Relaxed structures: amorphous In36Ga25Zn25Sn14 oxide

A learned potential made each cell by melting and quenching, and DFT then relaxed it at 0 K.

A cell of the glass, with its volume free (Ga10In14O58Sn6Zn10), relaxed in r2SCAN+rVV10:
98
Lattice="10.7932 0 0 0 10.7932 0 0 0 10.7932" pbc="T T T"
Sn 10.091 10.765 0.041
O 3.084 2.135 0.14
Sn 9.429 3.064 0.167
O 0.187 4.348 0.219
O 1.055 9.812 0.345
O 0.329 7.208 0.659
O 8.445 4.887 0.756
O 5.643 1.673 0.866
In 2.451 0.336 1.196
In 3.252 5.788 1.37
Zn 10.157 5.791 1.458
O 8.092 7.261 1.454
Ga 4.243 2.806 1.658
O 6.114 9.353 1.749
Sn 6.802 5.714 1.751
O 9.211 10.269 1.814
Zn 1.218 8.352 1.917
Zn 7.014 2.203 2.123
O 8.875 2.549 2.124
Ga 7.903 8.936 2.095
Zn 5.211 0.161 2.237
O 2.883 3.926 2.305
O 5.06 6.48 2.313
O 5.739 3.766 2.466
O 2.798 9.532 2.633
O 1.032 0.961 2.716
O 3.726 1.351 2.749
O 2.437 6.924 2.806
Zn 4.13 8.075 3.032
In 9.784 1.005 3.267
O 10.571 5.396 3.281
O 7.479 5.21 3.591
O 6.497 0.868 3.691
In 2.02 2.661 3.713
O 0.443 8.329 3.784
O 8.039 8.865 3.965
In 9.195 4.276 4.311
Ga 5.89 4.363 4.289
In 1.618 10.256 4.255
In 1.289 6.261 4.409
O 10.457 2.601 4.475
O 4.674 8.667 4.787
In 6.478 9.694 4.948
O 10.215 10.525 4.871
Sn 9.713 8.454 5.089
Ga 5.807 1.816 5.201
O 4.554 3.244 5.185
O 1.811 4.261 5.178
O 7.161 3.183 5.284
O 5.563 5.899 5.32
O 2.145 1.345 5.354
O 8.853 6.593 5.446
O 2.773 6.693 5.996
Ga 7.193 6.387 6.072
O 5.788 0.321 6.237
O 0.315 7.241 6.224
O 1.818 9.669 6.267
In 0.529 2.928 6.446
Sn 4.604 7.395 6.399
O 9.662 4.194 6.495
In 3.379 4.436 6.609
O 6.545 8.08 6.65
Zn 9.805 0.22 6.777
O 9.003 9.24 6.804
Ga 2.114 0.547 7.052
Zn 9.909 5.992 7.13
Ga 1.823 8.018 7.064
In 7.805 3.317 7.342
O 8.382 1.32 7.414
O 0.467 1.163 7.61
O 7.308 5.362 7.611
Zn 4.884 10.229 7.682
O 4.499 5.78 7.795
O 3.826 8.607 7.792
O 1.941 3.633 7.911
O 3.542 0.781 8.101
In 7.843 8.681 8.398
O 6.136 2.319 8.665
O 1.409 8.017 8.843
Ga 7.413 1.008 8.943
O 9.425 6.707 8.879
O 6.439 10.196 9.03
O 8.671 3.801 9.234
Sn 7.805 5.632 9.611
Ga 4.611 5.929 9.62
O 6.764 7.444 9.614
O 9.495 9.294 9.66
In 4.653 1.335 9.784
Ga 10.658 7.804 9.816
Zn 2.92 8.814 9.761
In 1.725 3.438 9.994
O 3.278 4.828 10.352
O 8.461 1.206 10.458
O 6.055 5.158 10.598
O 4.038 7.409 10.615
O 3.991 10.22 10.639
O 0.219 1.743 10.698
Zn 5.557 8.756 10.737

A cell of the glass, with its volume free (Ga11In15O59Sn5Zn10), relaxed in r2SCAN+rVV10:
100
Lattice="10.7455 0 0 0 10.7455 0 0 0 10.7455" pbc="T T T"
Zn 3.249 1.672 0.137
O 0.36 1.892 0.099
In 9.519 3.386 0.06
O 3.149 5.936 0.084
In 6.243 3.637 0.302
In 7.442 0.382 0.441
O 8.001 5.011 0.424
O 5.445 7.317 0.392
O 0.521 9.29 0.439
Ga 4.512 9.238 0.566
O 0.287 5.23 0.665
Ga 10.574 0.343 0.953
O 4.058 0.223 1.112
O 8.361 7.784 1.221
O 2.678 3.108 1.39
O 6.266 9.593 1.566
O 6.626 1.85 1.745
O 3.287 8.295 1.655
In 9.283 5.993 1.814
Sn 4.082 6.451 1.75
O 5.404 4.706 1.926
Zn 1.553 8.835 2.078
O 9.146 0.307 2.244
O 10.045 3.317 2.223
Sn 1.205 4.179 2.245
O 1.265 0.128 2.457
Ga 6.984 8.13 2.55
Zn 4.018 3.409 2.729
In 5.386 0.391 2.803
O 2.688 5.582 2.89
O 5.373 7.061 3.232
Zn 8.019 1.818 3.279
O 0.16 8.45 3.343
O 10.517 5.449 3.433
O 7.928 6.586 3.376
Ga 2.676 0.425 3.669
O 3.985 1.762 3.758
Sn 6.426 5.261 3.804
O 7.805 3.809 3.906
O 4.001 9.868 3.858
In 10.406 10.593 3.914
O 1.721 3.572 4.106
Ga 9.669 3.743 4.197
O 6.981 8.907 4.314
Ga 0.089 7.006 4.432
O 6.567 1.008 4.471
O 4.878 4.162 4.47
O 9.649 1.847 4.56
In 3.026 5.179 5
O 1.584 0.65 5.106
In 4.732 8.497 5.181
Ga 7.877 7.546 5.286
In 5.253 2.3 5.493
O 1.478 6.551 5.487
O 6.641 6.19 5.615
O 9.557 6.976 5.717
O 9.982 10.057 5.837
Zn 7.21 10.359 5.784
In 1.324 2.582 5.868
O 10.359 3.922 5.981
O 3.953 6.808 5.998
Zn 9.493 1.175 6.475
O 3.027 3.677 6.556
O 2.832 9.275 6.635
Zn 1.018 10.223 6.681
O 7.937 8.659 6.839
O 5.554 9.591 6.831
O 7.723 1.043 6.993
Sn 2.194 7.41 7.119
O 5.951 3.495 7.18
O 4.498 1.485 7.346
O 0.495 1.378 7.43
Ga 10 4.73 7.569
In 6.513 5.494 7.553
In 9.633 7.688 7.745
O 8.494 5.636 8.03
O 0.422 6.142 8.078
O 0.771 8.709 8.087
In 4 10.344 8.093
Sn 4.126 3.428 8.286
Ga 6.776 8.91 8.278
O 3.03 6.143 8.36
In 6.562 1.634 8.489
O 5.91 7.269 8.538
O 10.549 3.637 8.981
Ga 1.023 1.987 9.1
O 2.383 0.55 9.336
O 2.397 3.313 9.285
O 5.274 4.896 9.317
O 8.314 8.116 9.334
O 6.247 10.385 9.391
Ga 4.38 6.727 9.55
O 3.676 8.806 9.607
In 1.53 5.227 9.672
Zn 1.721 9.448 9.71
O 4.968 2.336 9.869
O 7.747 2.428 10.084
O 9.228 10.724 10.331
Zn 7.283 6.806 10.396
Zn 9.424 8.842 10.71

A cell of the glass, with its volume free (Ga9In15O58Sn6Zn10), relaxed in r2SCAN+rVV10:
98
Lattice="10.7214 0 0 0 10.7214 0 0 0 10.7214" pbc="T T T"
O 1.907 3.342 0.114
In 7.214 1.667 0.239
O 8.661 0.198 0.293
O 5.232 2.687 0.284
O 9.396 5.199 0.309
In 8.664 7.197 0.301
In 1.947 5.387 0.404
Sn 2.301 9.248 0.501
O 5.637 5.334 0.669
O 0.638 10.458 0.707
O 3.24 0.295 0.882
O 6.947 8.082 0.956
O 4.154 8.246 1.098
Ga 5.556 6.962 1.414
O 6.322 10.694 1.421
In 1.789 1.761 1.501
Ga 4.603 3.967 1.596
O 7.847 3.123 1.652
Zn 8.039 9.884 1.867
O 3.29 5.323 2.043
O 9.425 8.423 1.951
Sn 9.556 4.195 2.087
O 0.035 2.598 2.203
In 4.703 0.738 2.344
O 0.591 5.398 2.319
O 1.662 8.47 2.259
O 3.56 2.548 2.589
In 0.041 9.942 2.719
O 5.607 4.185 3.139
O 8.639 5.906 3.118
In 3.492 8.035 3.2
O 9.086 0.415 3.342
In 10.406 7.058 3.263
Ga 7.137 3.171 3.416
O 5.44 7.097 3.373
O 1.388 0.647 3.532
O 4.065 9.981 3.717
O 6.183 1.57 3.787
In 2.216 4.847 3.808
O 8.967 3.507 3.972
In 10.414 1.93 4.286
Zn 6.809 7.936 4.385
Zn 4.642 2.792 4.507
O 2.415 6.857 4.532
O 0.056 8.706 4.473
Ga 2.718 0.056 4.707
Zn 5.47 5.439 4.729
In 7.599 0.493 4.916
O 1.088 3.468 4.869
O 7.938 9.204 5.034
In 8.543 5.242 5.202
O 6.724 3.861 5.298
O 3.82 4.461 5.294
O 3.468 1.566 5.464
O 10.58 6.161 5.452
O 6.946 6.555 5.845
Sn 1.219 7.835 5.857
O 9.005 1.717 6.001
O 2.48 9.483 6.031
Ga 2.083 2.538 6.18
O 0.849 1.142 6.368
O 6.467 0.938 6.692
Zn 8.991 9.057 6.688
Zn 0.304 4.882 6.873
In 7.165 2.904 7.093
O 8.819 4.387 7.074
O 4.618 6.625 7.251
O 10.707 8.6 7.287
O 1.873 3.891 7.429
In 3.774 4.699 7.458
Ga 10.064 1.351 7.567
O 1.963 7.049 7.593
O 7.299 8.811 7.661
Sn 6.483 7.058 7.845
In 2.118 10.575 7.783
O 5.361 3.564 8.141
Ga 6.999 10.592 8.091
O 8.856 0.038 8.197
O 2.995 1.656 8.31
O 10.314 2.878 8.67
O 10.642 5.698 8.67
Ga 0.388 7.465 8.792
O 0.516 0.461 8.914
Sn 3.497 7.374 8.908
Zn 1.48 2.668 9.117
Sn 9.118 4.472 9.099
O 7.579 5.995 9.161
Zn 4.567 1.852 9.319
O 7.637 3.093 9.34
O 2.949 9.322 9.253
O 5.372 7.947 9.369
O 5.959 0.384 9.502
O 3.43 5.459 9.499
Zn 6.057 4.37 9.818
O 9.832 8.404 9.802
Ga 9.983 10.3 9.952
O 1.686 7.373 10.317
Zn 5.686 9.435 10.679

A cell of the glass, with its volume free (Ga10In14O58Sn6Zn10), relaxed in r2SCAN+rVV10:
98
Lattice="10.6751 0 0 0 10.6751 0 0 0 10.6751" pbc="T T T"
Ga 3.419 2.96 0.084
O 8.466 4.845 0.144
Zn 9.286 0.216 0.353
Sn 6.21 0.685 0.434
O 2.992 4.788 0.432
Sn 3.979 9.104 0.428
Zn 1.499 0.379 0.551
O 1.707 2.404 0.605
O 9.796 2.255 0.657
O 0.28 6.3 0.749
O 7.01 2.422 0.932
Ga 0.729 8.142 1.123
Ga 7.175 8.407 1.099
O 5.871 5.151 1.204
O 10.451 9.752 1.363
O 4.473 2.649 1.6
O 2.588 8.259 1.578
O 7.557 10.212 1.606
O 5.378 8.07 1.734
O 4.549 10.644 1.745
Zn 1.792 4.939 1.928
In 9.188 5.612 1.87
Zn 4.655 6.285 2.028
In 0.333 2.473 2.412
Sn 6.169 3.501 2.384
O 8.167 7.383 2.375
O 1.567 0.581 2.493
In 3.406 1.504 2.933
O 0.073 4.585 2.889
O 7.953 4.268 3.049
O 3.1 5.999 3.103
O 0.576 8.147 3.106
O 2.234 3.245 3.227
Ga 0.254 10.058 3.248
Zn 4.941 9.435 3.319
O 6.64 1.658 3.502
Ga 2.258 7.591 3.584
O 9.817 0.98 3.675
Sn 7.933 0.239 4.054
O 5.171 3.743 4.095
Ga 7.755 7.907 4.128
O 6.626 9.372 4.173
Zn 3.381 4.382 4.319
O 3.523 8.643 4.476
O 9.181 9.091 4.562
O 4.146 0.724 4.703
Ga 7.928 4.798 4.778
Zn 0.589 4.754 4.898
O 7.093 6.451 4.996
O 1.159 10.281 4.964
O 1.294 6.711 5.184
In 5.8 2.122 5.448
O 9.523 4.889 5.663
O 7.569 0.929 5.946
O 1.365 3.223 5.861
In 0.023 8.416 5.939
Sn 3.076 10.123 5.859
In 0.423 1.338 6.091
O 7.007 3.873 6.135
O 3.801 4.974 6.138
In 2.896 6.811 6.576
In 5.899 5.597 6.75
O 4.869 7.356 6.957
O 2.029 8.673 6.959
Zn 2.88 3.482 7.052
O 10.227 10.126 7.132
O 4.632 2.371 7.175
O 2.144 0.712 7.259
O 4.464 10.32 7.373
In 8.894 4.13 7.502
O 9.876 2.15 7.588
O 7.523 9.072 7.702
In 8.444 0.412 7.795
O 10.069 7.332 7.86
O 7.656 5.923 7.986
O 2.096 5.877 8.305
In 5.529 8.815 8.255
Ga 3.69 1.082 8.415
Ga 8.305 7.59 8.416
Zn 5.807 3.011 8.603
In 1.175 9.777 8.563
O 7.673 3.077 8.817
O 2.654 2.792 8.908
O 5.383 4.911 8.855
O 10.455 4.47 8.955
Sn 0.421 6.319 9.313
In 0.544 2.555 9.411
In 3.729 5.829 9.564
O 4.17 7.773 9.628
O 0.201 0.501 9.714
O 7.868 0.629 9.785
O 4.853 1.744 9.847
O 0.973 8.183 9.896
O 2.877 10.422 9.914
Zn 6.86 5.618 10.083
O 7.668 7.519 10.216
O 5.738 9.656 10.205
Ga 8.349 3.048 10.523

A cell of the glass, with its volume free (Ga11In15O60Sn5Zn11), relaxed in r2SCAN+rVV10:
102
Lattice="10.8997 0 0 0 10.8997 0 0 0 10.8997" pbc="T T T"
Ga 3.89 3.356 0.008
O 8.047 4.651 0.092
Zn 1.024 3.006 0.255
Ga 10.147 8.077 0.294
O 8.311 8.152 0.446
In 8.903 2.491 0.474
O 4.868 4.703 0.654
O 10.62 6.298 0.763
Sn 0.732 10.758 0.758
O 2.885 6.874 0.954
Ga 3.942 0.31 1.231
O 2.564 10.004 1.195
O 3.754 2.207 1.504
Zn 6.785 4.972 1.521
O 5.88 6.769 1.522
O 0.126 8.995 1.617
O 10.769 3.373 1.729
Ga 7.14 0.135 1.829
O 8.117 1.636 2.191
In 7.446 7.891 2.349
O 5.365 10.695 2.294
O 6.279 3.396 2.503
In 1.821 7.982 2.509
O 0.69 0.758 2.586
In 10.185 5.235 2.749
Ga 4.487 3.334 2.935
O 8.238 6.019 2.914
O 8.008 9.824 2.95
Zn 4.613 6.546 3.098
Ga 10.687 2.329 3.333
O 3.638 8.142 3.356
O 0.951 6.2 3.488
O 3.777 4.918 3.654
Ga 7.554 2.825 3.791
O 9.294 3.551 3.793
Zn 4.971 9.401 3.831
O 6.235 7.453 4.025
Ga 0.33 10.601 4.094
O 0.765 8.847 4.283
O 4.353 2.296 4.429
O 9.789 0.77 4.506
O 1.18 2.766 4.543
Ga 8.127 10.596 4.726
Sn 7.31 6.013 4.906
Zn 2.795 1.363 4.965
O 6.683 4.163 4.955
O 7.326 1.434 5.091
In 2.196 5.427 5.065
O 3.718 10.344 5.088
O 6.404 9.849 5.268
Zn 10.291 7.884 5.361
O 9.236 6.251 5.453
O 1.291 0.258 5.629
O 8.879 9.253 5.871
In 4.97 3.379 6.121
O 2.9 7.235 6.067
In 2.197 9.201 6.081
In 0.154 1.979 6.234
O 0.718 5.042 6.496
Sn 5.111 10.734 6.488
O 9.459 3.229 6.639
O 6.445 6.621 6.613
O 3.495 4.696 6.814
Ga 9.81 5.024 6.751
Zn 7.044 8.481 6.797
O 4.053 1.494 6.901
O 0.394 8.392 7.011
In 7.957 1.919 7.104
In 4.44 6.647 7.356
O 6.461 3.289 7.512
O 5.027 8.976 7.504
O 9.754 0.74 7.671
O 6.547 0.424 7.85
O 1.302 2.453 7.939
In 9.799 9.566 7.917
Zn 1.784 4.399 8.058
O 2.503 10.191 8.086
O 8.753 5.469 8.238
O 7.961 8.823 8.517
Zn 1.227 7.606 8.56
In 2.864 1.303 8.661
In 6.995 4.53 9.044
O 0.751 5.824 9.108
O 5.445 5.876 9.124
O 3.164 7.275 9.133
Zn 10.716 1.535 9.178
In 3.874 9.237 9.287
O 4.565 2.559 9.413
Sn 6.047 1.182 9.62
O 7.57 2.406 9.712
O 0.008 8.843 9.703
O 10.305 3.252 9.985
In 9.825 5.259 9.973
Ga 7.179 8.997 10.13
O 4.37 0.176 10.248
O 2.336 4.102 10.297
O 1.638 1.251 10.446
O 5.439 8.448 10.422
Zn 1.677 5.906 10.813
Sn 4.62 6.604 10.82
O 9.965 0.607 10.858
O 7.074 10.765 10.852

A cell of the glass, with its volume free (Ga10In14O58Sn6Zn10), relaxed in r2SCAN+rVV10:
98
Lattice="10.6618 0 0 0 10.6618 0 0 0 10.6618" pbc="T T T"
O 1.298 5.377 0.136
O 7.643 6.74 0.068
O 9.484 4.285 0.349
In 5.393 10.562 0.266
Zn 0.181 0.743 0.47
O 1.22 2.732 0.652
O 3.833 3.883 0.7
O 6.752 4.353 0.862
O 3.92 1.298 1.247
Zn 10.406 6.184 1.153
Ga 2.204 8.921 1.275
Sn 5.44 2.927 1.448
O 4.101 8.927 1.622
O 8.838 9.412 1.565
Zn 4.446 6.825 1.728
O 1.365 10.473 1.73
O 9.354 1.574 1.758
Ga 7.423 5.788 1.85
In 2.136 4.452 1.855
O 6.438 0.19 2.039
Ga 9.507 3.365 2.007
O 1.159 7.689 2.284
O 9.038 6.592 2.504
Ga 8.256 0.315 2.623
O 6.071 6.567 2.791
O 0.212 4.376 2.886
O 3.238 5.881 2.935
In 2.501 1.076 2.951
O 8.214 4.195 3.119
In 9.965 8.48 3.054
In 5.312 9.566 3.241
O 2.7 3.137 3.339
O 5.446 3.306 3.436
O 9.455 10.205 4.097
O 4.053 0.354 4.189
In 2.07 7.301 4.167
O 7.043 8.898 4.212
O 7.332 1.117 4.303
O 0.923 1.353 4.257
Zn 7.18 3.051 4.326
In 9.478 5.434 4.324
O 4.195 8.135 4.533
Zn 1.06 3.186 4.616
In 3.926 4.437 4.553
O 1.631 9.376 4.651
In 6.238 7.131 4.777
O 10.464 7.265 4.839
Ga 0.271 0.031 5.318
Zn 5.629 1.077 5.323
Zn 7.896 10.188 5.367
O 2.697 6.002 5.597
O 10.514 4.284 5.726
Sn 3.335 9.687 5.68
O 8.06 6.498 5.849
O 5.451 5.539 5.891
O 2.548 3.536 5.964
O 7.74 3.653 6.048
O 5.222 9.984 6.263
O 10.057 1.444 6.566
O 5.188 2.273 6.709
O 10.172 9.563 6.708
O 2.294 0.375 6.813
Sn 9.638 7.562 6.818
Zn 1.487 4.98 6.932
Ga 7.067 5.133 6.999
In 4.011 6.702 7.104
Sn 9.443 3.343 7.2
O 7.454 10.489 7.245
In 3.147 2.174 7.28
O 2.919 8.467 7.273
O 0.479 6.584 7.574
O 5.757 7.617 7.949
Ga 5.978 9.525 7.917
Sn 9.221 0.31 7.996
O 8.662 5.03 8.106
O 0.524 3.551 8.309
O 8.543 8.183 8.343
O 2.894 5.592 8.434
O 8.346 2.157 8.513
In 6.162 2.434 8.534
O 6.095 4.608 8.598
In 2.642 9.983 8.704
O 4.698 10.494 8.95
O 3.844 2.783 9.082
In 1.454 6.916 9.347
Zn 4.256 4.8 9.622
O 1.763 0.863 9.684
Ga 6.112 7.322 9.782
O 9.697 10.413 9.81
Zn 7.845 4.779 9.868
O 6.72 9.145 9.982
Ga 0.385 3.877 10.069
O 2.389 8.54 10.159
Sn 8.762 8.611 10.327
O 6.178 1.862 10.54
Ga 2.872 2.114 10.527
O 4.672 6.548 10.524
O 10.428 7.581 10.503
